Relaxed structures: Fm-3m CdF2(110) on F-43m ZnTe(110)

4 cells of CdF2(110) on 3 of ZnTe(110), with [1-10] along [1-1-2]; the film is strained by −2.0% and −2.0% in the plane and +2.5% along its normal. The learned potential PET-MAD placed the film on the substrate, for up to three pairs of terminations. DFT then relaxed up to 6 Å on each side of the interface, with the rest of the substrate held and the rest of the film rigid, and the same atoms of each slab alone.

The interface (40 Cd, 80 F, 27 Te and 27 Zn atoms), relaxed in r2SCAN+rVV10:
174
Lattice="4.303 6.0853 0 -8.606 6.0853 0 0 0 51.2" pbc="T T F"
Te -2.155 4.4 6.664
Te 2.148 4.4 6.664
Te -2.155 10.485 6.664
Zn -4.308 5.62 7.392
Zn -0.005 5.62 7.392
Zn -4.308 11.705 7.392
Zn -2.153 3.059 8.925
Zn 2.15 3.059 8.925
Zn -2.153 9.144 8.925
Te -0.003 1.528 9.029
Te -4.306 7.613 9.029
Te -0.003 7.614 9.029
Te -2.151 4.547 11.133
Te 2.152 4.547 11.133
Te -2.151 10.633 11.133
Zn -4.302 6.075 11.176
Zn 0.001 6.075 11.176
Zn -4.302 12.16 11.176
Te 0 1.521 13.299
Zn -2.151 3.043 13.299
Zn 2.151 3.043 13.299
Te -4.303 7.607 13.299
Te 0 7.607 13.299
Zn -2.151 9.128 13.299
Zn 0 0 15.451
Te -6.454 4.564 15.451
Te -2.151 4.564 15.451
Te 2.151 4.564 15.451
Zn -4.303 6.085 15.451
Zn 0 6.085 15.451
Te 0 1.521 17.602
Zn -2.151 3.043 17.602
Zn 2.151 3.043 17.602
Te -4.303 7.607 17.602
Te 0 7.607 17.602
Zn -2.151 9.128 17.602
Zn -0.007 6.035 19.702
Zn -8.593 6.083 19.732
Te -2.179 4.537 19.798
Te 2.172 4.554 19.79
Zn -4.314 6.094 19.75
Te -2.151 10.638 19.764
Te 0.024 1.594 21.814
Te -0.051 7.549 21.824
Zn -2.209 2.942 21.946
Te -4.289 7.634 21.911
Zn 2.177 3.081 22.014
Zn -2.127 9.186 21.986
Zn -4.363 5.671 23.583
Zn -8.53 6.06 23.819
Zn -0.067 5.931 23.883
Te -2.199 4.38 24.221
Te 2.197 4.628 24.191
Te -2.217 10.542 24.208
F -0.521 7.355 25.069
F -0.031 1.25 25.28
Cd -3.243 4.113 26.882
F -5.314 7.945 26.856
Cd -5.495 10.182 26.861
Cd -7.448 7.387 27.033
F -1.081 9.684 27.045
F 0.887 3.539 27.107
Cd -1.026 7.476 27.107
F 1.215 7.953 27.119
F -2.86 6.283 27.162
F -3.66 11.331 27.225
F -2.082 3.64 28.814
F 2.242 5.116 28.788
Cd -4.246 7.228 28.818
F -0.067 1.849 28.922
F -4.333 4.97 28.948
F -0.108 6.437 28.902
F -6.426 6.605 28.941
F -4.41 9.482 28.883
Cd -2.245 10.402 28.853
Cd 0.059 4.213 29.008
Cd 2.1 7.333 29.002
F -2.144 8.129 28.978
F 1.094 3.488 30.838
Cd -3.263 4.285 30.842
F -3.242 6.549 30.843
F 1.052 8.082 30.826
Cd -5.36 10.309 30.828
F -3.242 11.088 30.819
F -1.067 4.987 30.894
F 3.181 6.524 30.893
Cd -7.523 7.272 30.873
Cd -1.114 7.309 30.881
F -5.369 8.031 30.886
F -1.114 9.598 30.889
F -0.003 1.962 32.797
F -2.176 3.498 32.798
Cd -0.014 4.249 32.8
F -4.306 5.004 32.797
F 2.148 5.004 32.797
F -6.479 6.541 32.798
F -0.025 6.541 32.798
Cd -4.317 7.292 32.8
Cd 2.137 7.292 32.8
F -2.155 8.047 32.797
F -4.328 9.583 32.798
Cd -2.166 10.335 32.8
F 1.051 3.498 34.747
Cd -3.241 4.249 34.748
F -1.079 5.004 34.746
F -3.252 6.541 34.747
F 3.202 6.541 34.747
Cd -7.544 7.292 34.748
Cd -1.09 7.292 34.748
F -5.382 8.047 34.746
F 1.072 8.047 34.746
F -1.101 9.584 34.747
Cd -5.393 10.335 34.748
F -3.231 11.09 34.746
F -0.003 1.962 36.695
F -2.176 3.498 36.696
Cd -0.014 4.249 36.697
F -4.306 5.004 36.695
F 2.148 5.004 36.695
F -6.479 6.541 36.696
F -0.025 6.541 36.696
Cd -4.317 7.292 36.697
Cd 2.137 7.292 36.697
F -2.155 8.047 36.695
F -4.328 9.583 36.696
Cd -2.166 10.335 36.697
F 1.051 3.498 38.645
Cd -3.241 4.249 38.646
F -1.079 5.004 38.644
F -3.252 6.541 38.645
F 3.202 6.541 38.645
Cd -7.544 7.292 38.646
Cd -1.09 7.292 38.646
F -5.382 8.047 38.644
F 1.072 8.047 38.644
F -1.101 9.584 38.645
Cd -5.393 10.335 38.646
F -3.231 11.09 38.644
F 0.001 1.957 40.589
F -2.18 3.5 40.589
Cd -0.014 4.248 40.556
F -4.302 5 40.589
F 2.152 5 40.589
F -6.483 6.542 40.589
F -0.029 6.542 40.589
Cd -4.317 7.291 40.556
Cd 2.138 7.291 40.556
F -2.151 8.042 40.589
F -4.332 9.585 40.589
Cd -2.165 10.334 40.556
F 1.066 3.484 42.486
F -1.091 5.008 42.489
F -3.236 6.527 42.486
F 3.218 6.527 42.486
F -5.394 8.051 42.489
F 1.06 8.051 42.489
F -1.085 9.57 42.486
F -3.243 11.094 42.489
Cd -3.239 4.247 42.614
Cd -7.542 7.29 42.614
Cd -1.088 7.29 42.614
Cd -5.391 10.333 42.614
Cd -0.003 4.252 44.326
Cd -4.306 7.295 44.326
Cd 2.148 7.295 44.326
Cd -2.155 10.337 44.326
F -0.039 1.995 44.514
F -2.119 3.468 44.515
F -4.341 5.037 44.514
F 2.113 5.037 44.514
F -6.422 6.51 44.515
F 0.032 6.51 44.515
F -2.19 8.08 44.514
F -4.271 9.553 44.515

The strained slab of Fm-3m CdF2(110) alone (40 Cd and 80 F atoms), relaxed in r2SCAN+rVV10:
120
Lattice="4.303 6.0853 0 -8.606 6.0853 0 0 0 30.72" pbc="T T F"
F 1.097 3.476 6.58
F -1.125 5.048 6.582
F -3.205 6.518 6.581
F 3.248 6.518 6.58
F -5.427 8.09 6.581
F 1.025 8.09 6.582
F -1.054 9.559 6.581
F -3.277 11.131 6.581
Cd -3.242 4.261 6.76
Cd -7.545 7.304 6.761
Cd -1.091 7.304 6.763
Cd -5.393 10.347 6.762
Cd -0.016 4.26 8.485
Cd -4.319 7.303 8.485
Cd 2.135 7.303 8.485
Cd -2.167 10.346 8.485
F -0.019 1.98 8.591
F -2.166 3.499 8.592
F -4.32 5.021 8.591
F 2.133 5.022 8.591
F -6.469 6.541 8.592
F -0.014 6.541 8.593
F -2.17 8.066 8.592
F -4.317 9.583 8.592
F 1.042 3.512 10.49
Cd -3.245 4.261 10.526
F -1.079 5.011 10.49
F -3.26 6.554 10.49
F 3.195 6.552 10.49
Cd -7.548 7.304 10.525
Cd -1.094 7.303 10.526
F -5.381 8.053 10.49
F 1.072 8.054 10.49
F -1.109 9.595 10.489
Cd -5.397 10.346 10.526
F -3.232 11.098 10.49
F -0.009 1.973 12.437
F -2.182 3.509 12.438
Cd -0.02 4.26 12.44
F -4.312 5.015 12.437
F 2.142 5.015 12.437
F -6.485 6.552 12.438
F -0.031 6.552 12.438
Cd -4.323 7.303 12.44
Cd 2.131 7.303 12.44
F -2.161 8.058 12.437
F -4.334 9.594 12.438
Cd -2.172 10.346 12.44
F 1.045 3.509 14.387
Cd -3.247 4.26 14.388
F -1.085 5.015 14.386
F -3.258 6.552 14.387
F 3.196 6.552 14.387
Cd -7.55 7.303 14.388
Cd -1.096 7.303 14.388
F -5.388 8.058 14.386
F 1.067 8.058 14.386
F -1.107 9.594 14.387
Cd -5.399 10.346 14.388
F -3.237 11.101 14.386
F -0.009 1.973 16.335
F -2.182 3.509 16.336
Cd -0.02 4.26 16.337
F -4.312 5.015 16.335
F 2.142 5.015 16.335
F -6.485 6.552 16.336
F -0.031 6.552 16.336
Cd -4.323 7.303 16.337
Cd 2.131 7.303 16.337
F -2.161 8.058 16.335
F -4.334 9.594 16.336
Cd -2.172 10.346 16.337
F 1.045 3.509 18.285
Cd -3.247 4.26 18.286
F -1.085 5.015 18.283
F -3.258 6.552 18.285
F 3.196 6.552 18.285
Cd -7.55 7.303 18.286
Cd -1.096 7.303 18.286
F -5.388 8.058 18.283
F 1.067 8.058 18.283
F -1.107 9.594 18.285
Cd -5.399 10.346 18.286
F -3.237 11.101 18.283
F -0.005 1.968 20.229
F -2.186 3.511 20.229
Cd -0.02 4.259 20.196
F -4.308 5.011 20.229
F 2.147 5.011 20.229
F -6.489 6.553 20.229
F -0.035 6.553 20.229
Cd -4.323 7.302 20.196
Cd 2.132 7.302 20.196
F -2.156 8.053 20.229
F -4.337 9.596 20.229
Cd -2.171 10.345 20.196
F 1.061 3.495 22.125
F -1.097 5.019 22.129
F -3.242 6.538 22.125
F 3.212 6.538 22.125
F -5.4 8.062 22.129
F 1.054 8.062 22.129
F -1.091 9.581 22.125
F -3.248 11.105 22.129
Cd -3.245 4.258 22.254
Cd -7.548 7.301 22.254
Cd -1.094 7.301 22.254
Cd -5.397 10.344 22.254
Cd -0.009 4.263 23.966
Cd -4.312 7.305 23.966
Cd 2.142 7.305 23.966
Cd -2.161 10.348 23.966
F -0.044 2.006 24.154
F -2.125 3.478 24.155
F -4.347 5.048 24.154
F 2.107 5.048 24.154
F -6.428 6.521 24.155
F 0.026 6.521 24.155
F -2.196 8.091 24.154
F -4.277 9.564 24.155
